Relaxed structures from a DFT study of these cases:
- an O vacancy with added SH near the interface of amorphous Al2O3 on amorphous InGaZnO4
- an O vacancy near the interface of amorphous Al2O3 on amorphous InGaZnO4

They can include metastable forms and reference structures, such as a clean host or a free molecule. Learned potentials proposed many of the starting structures, and made any amorphous part.

A periodic cell (Al52Ga20HIn20O157SZn20, charge +4, net moment 1 μB), relaxed in HSE06:
271
Lattice="11 0 0 0 11 0 0 0 25.6374" pbc="T T T"
O 7.545 9.458 0.223
O 0.234 9.906 0.199
Ga 8.297 3.734 0.281
In 2.579 3.974 0.48
O 5.657 7.191 0.625
Zn 6.94 0.235 0.697
Zn 3.535 0.569 0.68
Ga 5.686 5.314 1.039
O 8.967 5.316 1.04
In 9.381 9.078 1.018
In 10.93 6.134 1.102
In 3.554 7.503 1.08
O 1.381 7.716 1.129
O 5.85 3.249 1.159
O 3.836 5.386 1.339
O 9.104 2.68 1.594
Zn 0.014 2.919 1.602
O 0.397 0.972 1.702
O 3.095 2.228 1.663
O 3.279 9.912 1.693
Zn 1.41 9.662 1.786
O 0.917 4.536 2.165
O 5.803 0.33 2.389
O 8.725 10.624 2.406
O 9.631 7.546 2.501
Ga 5.75 2.162 2.554
O 6.384 5.626 2.83
Zn 8.427 5.826 2.868
Ga 10.294 0.346 2.997
O 4.271 7.754 3.081
Ga 2.855 2.093 3.444
O 0.333 9.768 3.443
Zn 8.836 2.938 3.467
In 4.208 9.938 3.526
O 7.119 2.185 3.808
O 1.056 6.762 3.8
O 4.598 2.76 3.903
Zn 4.967 4.767 3.902
Ga 10.707 8.007 3.921
Ga 1.353 4.929 3.954
In 7.309 10.965 4.065
O 9.343 4.611 4.231
In 6.011 7.407 4.243
O 1.597 3.076 4.27
Zn 2.881 7.178 4.295
O 2.922 0.522 4.427
O 10.066 1.502 4.415
O 5.942 9.472 4.514
O 3.212 5.234 4.598
O 7.878 6.979 4.979
Zn 1.454 10.194 4.99
O 2.916 8.947 5.101
Ga 5.877 2.564 5.426
O 8.672 10.082 5.393
O 6.208 4.395 5.504
Zn 0.174 2.942 5.562
O 10.624 8.202 5.727
O 6.731 1.036 5.948
In 8.292 5.102 5.905
O 0.898 4.92 5.973
O 5.022 6.968 6.093
In 9.673 0.565 6.339
Zn 3.031 1.02 6.439
In 2.852 4.156 6.418
In 8.626 8.287 6.488
O 4.332 2.513 6.599
Zn 0.314 6.617 6.648
O 0.65 10.792 6.648
In 3.877 8.461 6.874
O 1.692 2.439 7.001
O 9.854 2.598 7.007
Zn 5.69 5.501 7.251
O 9.412 6.406 7.322
O 4.204 10.601 7.262
O 1.757 7.827 7.556
In 6.441 10.935 7.624
O 7.518 4.456 7.76
O 7.107 8.947 7.783
Ga 0.781 9.393 7.809
O 8.516 0.503 8.131
O 4.082 4.618 8.096
In 8.176 2.615 8.485
Ga 4.534 2.768 8.516
In 0.358 2.878 8.534
O 6.183 1.927 8.667
O 10.147 9.193 8.693
Zn 8.638 5.568 8.931
O 4.183 8.526 8.977
O 5.996 6.277 9.146
Ga 3.906 10.464 9.126
O 1.98 9.952 9.227
O 3.457 1.36 9.426
Zn 2.338 7.888 9.525
In 6.258 8.293 9.546
O 9.651 3.846 9.556
O 1.822 3.67 9.784
O 5.73 10.463 9.785
O 10.892 1.326 9.913
In 9.37 10.897 9.939
Ga 4.731 5.342 10.068
Ga 10.018 7.966 10.102
Zn 1.601 0.501 10.21
O 8.427 7.041 10.212
O 0.589 7.076 10.212
O 4.68 3.509 10.36
Zn 6.239 1.307 10.564
O 8.192 1.561 10.617
O 3.242 6.445 10.606
In 1.397 5.34 10.873
Ga 3.076 2.751 10.956
In 9.752 2.734 11.409
O 9.848 9.369 11.356
O 2.129 1.389 11.803
O 5.458 5.949 11.845
Zn 7.411 6.444 11.813
O 3.326 9.278 11.844
Ga 4.26 7.527 11.903
O 5.917 8.502 11.921
O 0.1 4.238 12.13
O 5.238 1.201 12.199
O 2.797 4.114 12.343
Zn 4.97 10.31 12.316
O 8.369 4.622 12.437
H 9.279 4.95 12.551
O 10.17 1.225 12.846
Ga 9.855 8.742 13.104
Ga 0.979 1.037 13.175
O 8.275 7.686 13.178
Zn 4.295 5.044 13.256
Al 1.352 3.952 13.357
Ga 2.29 8.936 13.363
O 3.398 7.254 13.498
O 0.571 7.931 13.467
Ga 5.859 1.987 13.695
O 5.742 3.828 13.699
Ga 6.716 8.469 13.761
Al 7.474 4.062 13.914
O 7.721 2.293 13.993
O 6.232 10.212 14.033
O 1.405 10.505 13.984
O 1.142 2.497 14.266
O 1.543 5.281 14.431
O 9.527 9.797 14.556
In 9.157 0.894 14.734
S 10.141 4.24 14.851
Al 0.778 6.827 14.872
O 7.462 5.455 15.009
O 3.217 9.233 15.043
O 5.795 7.594 15.204
O 4.209 5.678 15.283
Al 3.797 7.549 15.347
O 5.213 1.444 15.366
O 10.213 7.034 15.69
Al 6.084 10.903 15.656
Al 1.965 10.282 15.754
O 2.917 3.38 15.887
Al 2.615 5.14 15.935
Al 5.858 5.664 15.857
O 2.131 6.983 15.978
Al 9.852 8.832 16.043
Al 1.261 2.407 16.093
O 7.743 0.181 16.201
O 0.053 4.113 16.163
Al 8.56 6.37 16.216
O 2.131 0.915 16.329
O 10.366 1.764 16.253
O 8.212 8.171 16.362
O 0.458 9.514 16.418
Al 4.456 2.707 16.46
O 5.666 4.044 16.739
O 5.503 9.71 16.778
Al 9.54 3.202 16.992
Al 6.525 8.21 16.95
O 8.773 4.87 17.192
O 7.859 2.574 17.314
O 6.734 6.349 17.311
O 4.128 7.608 17.32
O 2.699 10.041 17.647
Al 7.145 4.128 17.707
O 2.496 5.159 17.736
Al 7.815 0.904 17.823
Al 4.214 9.267 17.891
O 4.182 1.87 17.964
O 1.335 2.56 18.023
Al 2.543 0.946 18.182
Al 2.768 6.832 18.239
Al 0.945 9.46 18.156
O 1.359 7.806 18.571
O 10.201 8.96 18.636
O 6.377 0.39 18.669
O 9.307 0.62 18.727
O 10.004 3.231 18.692
Al 1.297 4.264 18.697
O 6.753 8.436 18.721
O 0.067 5.515 18.848
O 0.876 0.144 18.852
Al 10.819 1.677 18.903
Al 7.192 6.713 19.154
O 8.939 6.676 19.216
Al 9.394 4.879 19.288
Al 10.699 7.262 19.258
O 7.386 4.648 19.362
Al 5.04 1.409 19.52
O 4.533 9.27 19.65
Al 9.457 10.145 19.711
O 3.283 0.759 19.904
O 3.461 6.655 19.889
Al 6.347 9.876 19.862
O 1.972 4.149 20.342
O 5.936 6.327 20.341
O 0.5 1.838 20.545
O 5.921 2.724 20.453
O 7.966 10.115 20.546
Al 4.83 7.687 20.743
Al 0.999 0.101 20.785
Al 6.102 4.557 20.821
O 2.026 9.639 20.818
O 5.525 0.278 20.918
O 9.73 4.658 21.007
O 0.062 7.349 20.983
Al 3.728 10.336 21.007
Al 2.969 5.448 21.069
O 10.434 10.335 21.11
Al 1.353 2.962 21.527
O 6.189 8.716 21.452
O 4.371 4.53 21.662
Al 6.563 1.601 21.829
Al 1.613 8.089 21.765
Al 0.034 5.717 21.872
O 3.603 8.222 21.982
O 1.825 6.242 22.135
O 8.217 2.305 22.243
Al 7.559 9.566 22.182
O 7.144 4.819 22.31
Al 8.802 4.137 22.424
O 2.707 2.391 22.532
O 1.025 0.355 22.574
O 0.496 3.979 22.632
O 3.847 10.864 22.789
Al 4.14 3.329 22.944
Al 10.584 10.186 22.903
O 6.98 0.073 23.023
O 9.043 9.037 23.006
O 5.585 2.336 23.143
O 9.785 5.889 23.148
Al 2.473 0.799 23.343
O 0.727 8.768 23.259
O 5.003 6.443 23.572
Al 4.134 7.918 23.628
Al 6.548 5.755 23.702
Al 9.267 7.424 23.779
Al 5.341 10.831 23.762
Al 8.671 1.679 23.857
O 9.981 0.512 24.165
O 9.308 3.499 24.171
O 7.559 7.151 24.182
O 5.362 9.118 24.228
Al 0.088 3.933 24.313
O 4.063 3.47 24.699
O 2.831 8.073 24.779
O 2.133 0.522 24.996
Al 5.715 2.633 25.028
Al 1.034 8.379 25.005
O 6.685 4.607 25.083
O 7.497 1.948 25.184
O 1.003 5.135 25.194
O 10.254 7.65 25.238
Al 6.539 8.21 25.184
O 5.197 0.799 25.258
O 0.576 2.576 25.317
Al 0.417 0.749 25.476

A periodic cell (Al52Ga20HIn20O157SZn20, charge +4, net moment 1 μB), relaxed in HSE06:
271
Lattice="11 0 0 0 11 0 0 0 25.6374" pbc="T T T"
O 0.218 9.845 0.185
Ga 8.247 3.704 0.261
O 7.497 9.396 0.258
In 2.531 3.916 0.411
O 5.588 7.127 0.605
Zn 6.866 0.178 0.681
Zn 3.476 0.543 0.684
Ga 5.618 5.257 1.042
In 10.864 6.08 1.015
In 9.359 9.044 1.017
O 5.75 3.209 1.135
O 8.919 5.267 1.087
In 3.512 7.47 1.104
O 1.338 7.648 1.147
O 3.753 5.329 1.373
O 9.06 2.646 1.558
Zn 10.964 2.821 1.551
O 0.352 0.896 1.675
O 3.004 2.191 1.702
O 3.269 9.861 1.684
Zn 1.4 9.635 1.761
O 0.944 4.442 2.014
O 5.757 0.289 2.384
O 8.727 10.561 2.413
Ga 5.662 2.117 2.531
O 9.692 7.478 2.48
O 6.37 5.589 2.8
Zn 8.407 5.863 2.9
Ga 10.298 0.265 3.021
O 4.247 7.72 3.104
Zn 8.774 2.896 3.415
O 0.37 9.698 3.438
Ga 2.798 2.079 3.5
In 4.214 9.926 3.517
Ga 1.685 4.904 3.601
O 7.064 2.162 3.75
O 4.555 2.75 3.895
Zn 5.034 4.72 3.93
O 1.123 6.613 3.902
Ga 10.79 7.906 3.886
In 7.338 10.95 4.069
In 6.002 7.383 4.234
O 9.431 4.479 4.33
O 2.9 0.499 4.428
O 10.071 1.503 4.351
O 1.597 3.206 4.367
Zn 2.924 7.178 4.425
O 5.973 9.445 4.479
O 3.271 5.222 4.622
O 7.926 6.927 4.82
Zn 1.452 10.137 5.019
O 2.97 8.952 5.144
Zn 10.855 3.313 5.286
Ga 5.923 2.538 5.408
O 8.787 10.13 5.358
O 6.274 4.368 5.466
O 10.684 8.121 5.676
O 6.83 1.036 5.925
In 8.284 5.109 5.928
O 5.063 6.956 6.12
In 9.764 0.638 6.361
In 2.851 4.068 6.421
In 8.658 8.31 6.353
Zn 3.1 0.982 6.467
O 4.43 2.478 6.563
O 0.688 10.776 6.647
O 0.879 4.83 6.716
Zn 0.35 6.664 6.794
O 9.797 2.709 6.858
In 3.953 8.488 6.921
O 1.861 2.333 7.096
Zn 5.684 5.479 7.306
O 9.333 6.491 7.279
O 4.31 10.602 7.283
O 1.822 7.916 7.645
O 7.1 8.955 7.628
In 6.552 10.984 7.635
O 7.47 4.518 7.776
Ga 0.918 9.516 7.935
O 4.12 4.576 8.078
O 8.599 0.541 8.157
In 0.418 3.297 8.23
In 8.238 2.677 8.444
Ga 4.591 2.787 8.49
O 6.241 1.962 8.67
O 10.304 9.376 8.828
Zn 8.565 5.71 8.928
O 4.267 8.55 9.014
Ga 4.013 10.519 9.159
O 6.083 6.287 9.267
O 2.116 10.081 9.308
O 3.581 1.419 9.396
O 9.7 4.075 9.378
In 6.362 8.335 9.446
O 10.952 1.568 9.565
Zn 2.475 7.954 9.632
O 1.765 3.767 9.848
O 5.85 10.463 9.811
Zn 1.675 0.862 9.896
In 9.541 0.084 10.057
O 8.472 7.326 10.087
Ga 10.138 8.131 10.176
Ga 4.919 5.352 10.298
O 0.711 7.221 10.32
O 8.27 1.768 10.545
O 4.716 3.543 10.453
Zn 6.336 1.36 10.569
O 3.418 6.45 10.751
Ga 3.06 2.89 10.972
In 1.423 5.441 10.961
In 9.995 2.899 11.095
O 9.857 9.451 11.473
O 2.253 1.412 11.711
Zn 7.578 6.861 11.746
O 3.42 9.209 11.961
O 8.147 4.966 12.143
O 5.724 5.846 12.068
Ga 4.349 7.484 12.078
O 5.985 8.42 12.073
O 5.333 1.146 12.197
O 10.378 1.149 12.25
O 10.904 4.455 12.159
O 2.543 4.139 12.392
Zn 5.069 10.264 12.381
H 9.064 4.963 12.459
Ga 1.049 1.063 13.029
Al 6.705 4.741 13.22
Ga 9.892 8.843 13.218
O 8.333 7.788 13.325
Al 1.059 3.967 13.394
Ga 2.257 8.945 13.374
O 0.577 7.972 13.488
O 7.373 2.87 13.619
Zn 3.689 5.109 13.635
O 3.359 7.118 13.577
Ga 5.531 2.109 13.682
S 8.915 2.567 13.697
O 5.204 3.883 13.674
O 1.392 10.556 13.943
Ga 6.724 8.448 13.959
O 6.241 10.199 14.123
O 0.878 2.469 14.239
O 1.315 5.282 14.443
O 7.156 5.582 14.75
O 9.558 9.767 14.757
Al 0.678 6.856 14.892
O 3.114 9.168 15.06
In 9.351 0.7 15.233
O 5.627 7.597 15.28
O 5.206 1.465 15.367
O 3.991 5.67 15.54
Al 3.644 7.495 15.489
O 10.11 7.057 15.634
Al 1.932 10.316 15.725
Al 6.055 10.92 15.715
O 2.909 3.368 15.834
Al 5.702 5.633 15.881
Al 8.435 6.376 15.863
Al 1.287 2.465 16.133
Al 2.245 5.049 16.13
O 1.948 6.948 16.074
O 8.064 8.146 16.25
O 7.686 0.206 16.334
O 2.142 0.935 16.289
Al 9.809 8.752 16.309
O 0.464 9.52 16.409
O 10.5 1.837 16.461
Al 4.429 2.736 16.475
O 0.533 4.118 16.587
O 5.707 3.985 16.676
O 8.771 4.885 16.758
O 5.447 9.723 16.819
Al 9.825 3.453 16.949
Al 6.418 8.161 16.953
O 8.047 2.627 17.288
O 6.669 6.282 17.282
O 4.014 7.633 17.386
Al 7.25 4.159 17.534
O 2.678 10.078 17.657
Al 7.791 1.03 17.916
O 2.509 5.138 17.897
Al 4.167 9.282 17.934
O 4.2 1.858 17.957
Al 0.964 9.464 18.122
Al 2.551 0.956 18.19
O 1.434 2.413 18.175
Al 2.699 6.816 18.327
O 10.055 8.933 18.404
Al 1.094 4.219 18.555
O 1.304 7.845 18.649
O 6.366 0.415 18.701
O 10.13 3.34 18.704
O 6.693 8.388 18.706
O 9.287 0.652 18.754
O 0.795 0.058 18.888
Al 10.833 1.671 18.861
O 10.978 5.59 18.853
Al 7.149 6.654 19.108
O 7.457 4.633 19.233
O 8.877 6.698 19.306
Al 10.632 7.272 19.275
Al 9.367 4.913 19.396
Al 5.019 1.397 19.526
Al 9.428 10.125 19.642
O 4.514 9.255 19.678
O 3.292 0.728 19.899
Al 6.319 9.843 19.855
O 3.414 6.669 19.957
O 1.797 4.159 20.306
O 5.899 6.259 20.303
O 5.925 2.71 20.446
O 7.948 10.07 20.514
O 0.394 1.76 20.57
Al 0.923 0.04 20.781
Al 6.048 4.518 20.804
Al 4.805 7.638 20.77
O 2.008 9.622 20.843
O 5.521 0.256 20.939
Al 2.876 5.381 21.024
O 0.02 7.333 21.002
Al 3.697 10.309 21.015
O 9.69 4.619 21.065
O 10.399 10.186 21.068
O 6.178 8.664 21.449
Al 1.272 2.933 21.469
O 4.298 4.468 21.613
Al 6.533 1.572 21.823
Al 1.598 8.052 21.761
Al 0.015 5.682 21.892
O 3.584 8.219 22.005
O 1.795 6.21 22.145
Al 7.538 9.533 22.157
O 8.179 2.261 22.254
O 7.096 4.774 22.298
O 2.634 2.337 22.484
Al 8.751 4.083 22.451
O 0.946 0.281 22.581
O 0.458 3.93 22.628
O 3.809 10.845 22.789
Al 4.072 3.268 22.896
Al 10.54 10.101 22.883
O 6.969 0.035 23.039
O 8.999 8.988 23.005
O 5.534 2.295 23.126
O 9.756 5.842 23.176
Al 2.407 0.754 23.315
O 0.694 8.706 23.263
O 4.962 6.399 23.543
Al 4.096 7.876 23.639
Al 6.502 5.711 23.693
Al 9.22 7.379 23.771
Al 5.303 10.792 23.751
Al 8.599 1.59 23.859
O 9.922 0.443 24.172
O 9.255 3.449 24.185
O 7.517 7.099 24.191
O 5.326 9.08 24.234
Al 0.037 3.877 24.289
O 4.007 3.426 24.657
O 2.798 8.024 24.799
O 2.097 0.486 24.98
Al 5.66 2.589 25.005
Al 1.006 8.326 25
O 6.64 4.562 25.078
O 0.953 5.102 25.132
O 7.434 1.901 25.184
O 10.203 7.616 25.232
Al 6.495 8.16 25.188
O 5.14 0.76 25.251
O 0.545 2.522 25.288
Al 0.373 0.684 25.443

A periodic cell (Al52Ga20HIn20O157SZn20, charge +3), relaxed in HSE06:
271
Lattice="11 0 0 0 11 0 0 0 25.6374" pbc="T T T"
O 7.536 9.454 0.213
O 0.226 9.898 0.199
Ga 8.294 3.728 0.277
In 2.571 3.963 0.478
Zn 6.917 0.227 0.674
Zn 3.518 0.56 0.664
O 5.666 7.198 0.658
Ga 5.679 5.311 1.039
O 8.965 5.306 1.049
In 9.371 9.068 1.01
In 10.924 6.124 1.095
In 3.549 7.496 1.077
O 1.37 7.708 1.127
O 5.819 3.23 1.153
O 3.828 5.381 1.327
O 9.091 2.67 1.593
Zn 0.004 2.905 1.598
O 0.384 0.958 1.697
O 3.073 2.21 1.661
O 3.273 9.905 1.69
Zn 1.404 9.651 1.783
O 0.91 4.521 2.162
O 5.801 0.312 2.38
O 8.731 10.599 2.416
Ga 5.75 2.143 2.549
O 9.628 7.535 2.496
O 6.374 5.601 2.834
Zn 8.423 5.811 2.877
Ga 10.297 0.325 3.004
O 4.257 7.739 3.082
Ga 2.847 2.069 3.445
O 0.34 9.751 3.449
Zn 8.833 2.916 3.47
In 4.199 9.92 3.527
O 7.115 2.16 3.807
O 1.054 6.741 3.794
O 4.593 2.732 3.9
Zn 4.965 4.738 3.913
Ga 10.707 7.989 3.915
Ga 1.345 4.907 3.954
In 7.309 10.944 4.063
O 9.337 4.589 4.234
In 6.002 7.383 4.238
O 1.585 3.054 4.265
Zn 2.877 7.153 4.301
O 2.912 0.499 4.432
O 10.061 1.478 4.423
O 5.941 9.449 4.499
O 3.207 5.208 4.598
O 7.872 6.951 4.967
Zn 1.45 10.163 5.011
O 2.916 8.922 5.107
Ga 5.866 2.535 5.432
O 8.669 10.067 5.401
O 6.205 4.364 5.505
Zn 0.173 2.915 5.57
O 10.616 8.175 5.719
O 6.724 1.008 5.95
In 8.288 5.076 5.91
O 0.894 4.905 5.973
O 5.02 6.94 6.093
In 9.669 0.545 6.359
In 2.845 4.135 6.427
Zn 3.023 0.995 6.459
In 8.62 8.261 6.479
O 4.321 2.487 6.596
Zn 0.312 6.602 6.66
O 0.642 10.761 6.665
In 3.88 8.437 6.882
O 1.674 2.421 7.005
O 9.841 2.586 7.007
Zn 5.686 5.476 7.267
O 9.405 6.386 7.321
O 4.207 10.572 7.258
O 1.753 7.81 7.565
In 6.449 10.909 7.633
O 7.51 4.446 7.763
O 7.103 8.911 7.773
Ga 0.781 9.376 7.847
O 4.08 4.59 8.091
O 8.515 0.483 8.15
In 8.167 2.601 8.499
Ga 4.518 2.746 8.527
In 0.34 2.888 8.545
O 6.175 1.918 8.672
O 10.153 9.187 8.738
Zn 8.628 5.565 8.944
O 4.2 8.504 8.976
Ga 3.922 10.441 9.132
O 5.998 6.248 9.163
O 1.994 9.93 9.24
O 3.456 1.331 9.393
Zn 2.356 7.874 9.544
O 9.624 3.836 9.556
In 6.28 8.265 9.559
O 1.82 3.682 9.767
O 5.756 10.438 9.768
O 10.893 1.322 9.904
In 9.378 10.895 9.978
Ga 4.747 5.325 10.117
Zn 1.617 0.521 10.164
O 8.42 7.043 10.229
O 0.595 7.076 10.218
Ga 10.021 7.967 10.162
O 4.654 3.489 10.376
Zn 6.235 1.284 10.567
O 8.187 1.559 10.623
O 3.26 6.44 10.619
In 1.412 5.346 10.897
Ga 3.038 2.782 10.985
In 9.72 2.744 11.444
O 9.827 9.367 11.408
O 2.155 1.366 11.771
O 3.39 9.263 11.834
O 5.454 5.913 11.878
Zn 7.416 6.45 11.857
Ga 4.298 7.503 11.934
O 5.98 8.453 11.946
O 0.061 4.261 12.081
O 5.27 1.147 12.207
O 2.721 4.126 12.357
O 8.347 4.622 12.448
Zn 5.031 10.262 12.365
H 9.263 4.932 12.569
O 10.187 1.209 12.833
Ga 1.006 1.049 13.152
O 8.331 7.65 13.245
Ga 9.887 8.769 13.184
Zn 4.25 4.995 13.307
Ga 2.33 8.951 13.348
Al 1.221 3.981 13.396
O 0.612 7.954 13.432
O 3.409 7.268 13.514
Ga 5.875 1.953 13.698
O 5.733 3.787 13.676
Ga 6.776 8.437 13.835
Al 7.467 4.037 13.936
O 1.436 10.511 13.947
O 7.731 2.27 13.986
O 6.281 10.18 14.063
O 1.202 2.479 14.242
O 1.581 5.327 14.403
O 9.516 9.808 14.639
In 9.206 0.928 14.762
S 10.111 4.377 14.843
Al 0.832 6.869 14.85
O 7.413 5.436 15.023
O 3.247 9.253 15.037
O 5.793 7.572 15.228
O 4.196 5.676 15.295
O 5.226 1.412 15.364
Al 3.806 7.557 15.366
O 10.343 7.166 15.719
Al 1.997 10.324 15.719
Al 6.126 10.891 15.684
O 2.939 3.394 15.879
Al 2.59 5.137 15.946
Al 5.836 5.666 15.893
Al 8.799 6.262 15.955
O 2.147 7.004 15.999
Al 1.255 2.449 16.068
O 7.77 0.235 16.23
O 0.147 4.124 16.174
Al 9.856 8.862 16.183
O 2.148 0.951 16.299
O 10.378 1.791 16.29
O 8.221 8.022 16.325
Al 4.471 2.707 16.432
O 0.499 9.586 16.393
O 5.689 4.011 16.708
O 5.558 9.679 16.788
Al 9.604 3.315 16.96
Al 6.557 8.131 16.963
O 7.927 2.689 17.344
O 8.807 4.994 17.255
O 4.097 7.628 17.323
O 6.561 6.286 17.43
O 2.737 10.09 17.636
Al 7.155 4.256 17.69
O 2.417 5.169 17.739
Al 7.834 1.012 17.822
O 4.209 1.879 17.94
Al 4.234 9.277 17.873
O 1.382 2.542 18.02
Al 2.564 0.991 18.148
Al 0.978 9.512 18.103
Al 2.708 6.853 18.204
O 10.136 9.011 18.486
O 1.336 7.879 18.587
O 6.405 0.443 18.661
O 9.314 0.701 18.743
O 10.161 3.343 18.66
Al 1.16 4.271 18.661
O 6.765 8.448 18.724
O 0.878 0.146 18.848
Al 10.854 1.706 18.855
O 0.04 5.626 18.861
Al 7.169 6.723 19.181
Al 9.376 4.966 19.277
O 8.907 6.754 19.344
Al 10.662 7.335 19.261
O 7.397 4.673 19.388
Al 5.054 1.448 19.494
O 4.537 9.3 19.64
Al 9.452 10.185 19.658
Al 6.355 9.898 19.835
O 3.289 0.812 19.886
O 3.432 6.677 19.856
O 1.902 4.169 20.31
O 5.914 6.345 20.378
O 0.48 1.833 20.531
O 5.916 2.75 20.457
O 7.973 10.139 20.527
Al 4.801 7.708 20.72
Al 0.994 0.103 20.761
Al 6.095 4.577 20.822
O 2.067 9.673 20.84
O 5.525 0.305 20.899
O 9.731 4.662 20.989
Al 2.936 5.452 21.015
O 0.06 7.407 20.984
Al 3.747 10.409 20.968
O 10.448 10.288 21.061
O 6.173 8.746 21.442
Al 1.327 2.974 21.499
O 4.338 4.544 21.647
Al 6.552 1.622 21.821
Al 0.022 5.737 21.837
Al 1.629 8.099 21.753
O 3.591 8.16 21.993
O 1.801 6.235 22.109
O 8.213 2.309 22.239
Al 7.555 9.579 22.154
O 7.14 4.818 22.318
Al 8.809 4.146 22.409
O 2.685 2.395 22.513
O 0.995 0.36 22.558
O 0.469 3.97 22.625
O 3.842 10.874 22.77
Al 4.116 3.339 22.927
Al 10.579 10.175 22.869
O 6.967 0.077 23.013
O 9.034 9.042 22.988
O 5.573 2.356 23.135
O 9.775 5.897 23.125
Al 2.452 0.797 23.317
O 0.729 8.774 23.256
Al 4.124 7.888 23.632
Al 6.553 5.744 23.713
O 5 6.418 23.652
Al 5.33 10.814 23.745
Al 9.261 7.429 23.76
Al 8.662 1.678 23.85
O 9.967 0.504 24.157
O 9.298 3.501 24.174
O 7.558 7.148 24.184
O 5.345 9.105 24.226
Al 0.083 3.921 24.305
O 4.042 3.459 24.69
O 2.821 8.065 24.783
O 2.119 0.513 24.975
Al 5.696 2.624 25.017
Al 1.025 8.375 24.998
O 6.687 4.603 25.1
O 5.181 0.788 25.241
O 7.484 1.942 25.177
O 0.995 5.122 25.192
O 10.245 7.645 25.226
Al 6.526 8.2 25.181
O 0.563 2.564 25.315
Al 0.403 0.737 25.463
